Relaxed point defects in PbTi2O6 (C2/m)

Each is one defect in a periodic cell, named by the atoms that it adds and removes. Nearby atoms may have rearranged, and its site needn't be the most stable one. Unless it was free, the lattice is the bulk crystal's, which may come from another functional.

One O vacancy (O71Pb12Ti24), relaxed in r2SCAN+U:
107
Lattice="0 -10.9918 0 8.0672 16.4877 -5.7477 3.543 0 12.2077" pbc="T T T"
O 6.939 5.455 -3.942
O 6.981 9.132 -3.923
O 6.868 12.78 -3.787
Ti 5.089 1.805 -3.473
Ti 5.095 5.459 -3.545
Ti 5.152 9.15 -3.531
O 3.409 -1.85 -2.383
O 3.399 5.473 -2.4
O 3.347 1.806 -2.331
O 8.328 7.244 -2.245
O 8.332 10.965 -2.24
O 8.311 14.603 -2.157
Ti 7.837 5.427 -2.093
Ti 7.91 9.115 -2.062
Ti 7.819 12.776 -2.077
O 6.038 5.461 -1.654
O 6.07 9.121 -1.651
O 6.005 1.799 -1.564
O 3.747 -3.679 -0.521
O 3.735 -0.057 -0.482
O 3.737 3.656 -0.508
O 8.708 5.445 -0.372
O 8.686 9.116 -0.342
O 8.689 12.797 -0.34
Pb 0.017 -3.744 -0.012
Pb 4.907 -1.863 0.137
Pb 4.864 5.474 0.145
Pb 4.892 1.812 0.197
Pb 9.8 14.623 0.418
O 1.089 -9.144 0.639
O 1.255 -5.722 0.66
O 6.073 -0.056 0.836
O 6.067 7.3 0.824
O 6.059 3.674 0.856
O 3.808 -5.502 1.994
O 3.788 -1.882 1.972
O 3.773 1.79 1.969
O 8.701 7.3 2.098
O 8.725 11.041 2.132
O 8.705 3.659 2.215
Ti 1.969 -5.54 2.341
O 1.497 -0.162 2.308
O 1.519 -3.631 2.382
Ti 1.943 1.765 2.367
Ti 6.897 -0.006 2.531
Ti 6.859 7.288 2.52
O 1.614 -7.405 2.624
Ti 6.865 3.649 2.568
Ti 2.111 -1.884 2.712
O 6.439 1.815 2.702
O 6.495 9.139 2.746
O 6.469 5.474 2.754
O 5.149 -3.682 3.691
O 5.146 -0.02 3.655
O 5.12 3.635 3.708
O 10.035 9.176 3.732
O 10.066 5.544 3.837
Ti 4.853 -1.844 3.899
Ti 4.737 1.8 3.886
Ti 4.728 5.474 3.898
Ti 9.61 7.367 3.914
Ti 9.65 11.005 4.043
O 10.127 12.848 4.013
Ti 9.67 3.694 4.102
O 2.882 1.676 4.232
O 2.894 -5.468 4.277
O 2.945 -1.842 4.354
O 7.804 7.324 4.409
O 7.815 11.006 4.431
O 7.816 3.631 4.471
O 5.591 -1.817 5.588
O 5.536 1.787 5.586
O 5.562 5.474 5.584
O 10.325 7.463 5.722
O 10.454 3.91 5.803
O 10.409 10.848 5.752
Pb 1.778 -9.193 6.044
Pb 1.79 -5.485 6.085
Pb 6.776 7.306 6.249
Pb 6.762 -0.001 6.303
Pb 6.717 3.636 6.272
Pb 11.398 5.734 6.35
Pb 11.589 9.163 6.416
O 2.953 -7.344 6.7
O 2.929 -3.63 6.762
O 2.928 -0.019 6.761
O 7.896 5.466 6.919
O 7.892 9.168 6.938
O 7.867 1.811 6.956
O 5.623 -3.657 7.992
O 5.579 -0.024 8.099
O 5.586 3.661 8.058
Ti 3.738 -7.308 8.434
Ti 3.793 -3.645 8.501
Ti 3.744 0.005 8.471
O 3.34 -9.149 8.61
O 3.308 -5.469 8.595
O 3.303 -1.825 8.659
O 8.217 -0.026 8.847
O 8.204 3.637 8.83
O 8.265 7.31 8.768
Ti 6.525 -3.68 9.894
Ti 6.478 -0.032 9.997
Ti 6.47 3.645 9.974
O 4.75 -3.685 10.211
O 4.636 -7.334 10.323
O 4.648 -0.025 10.418
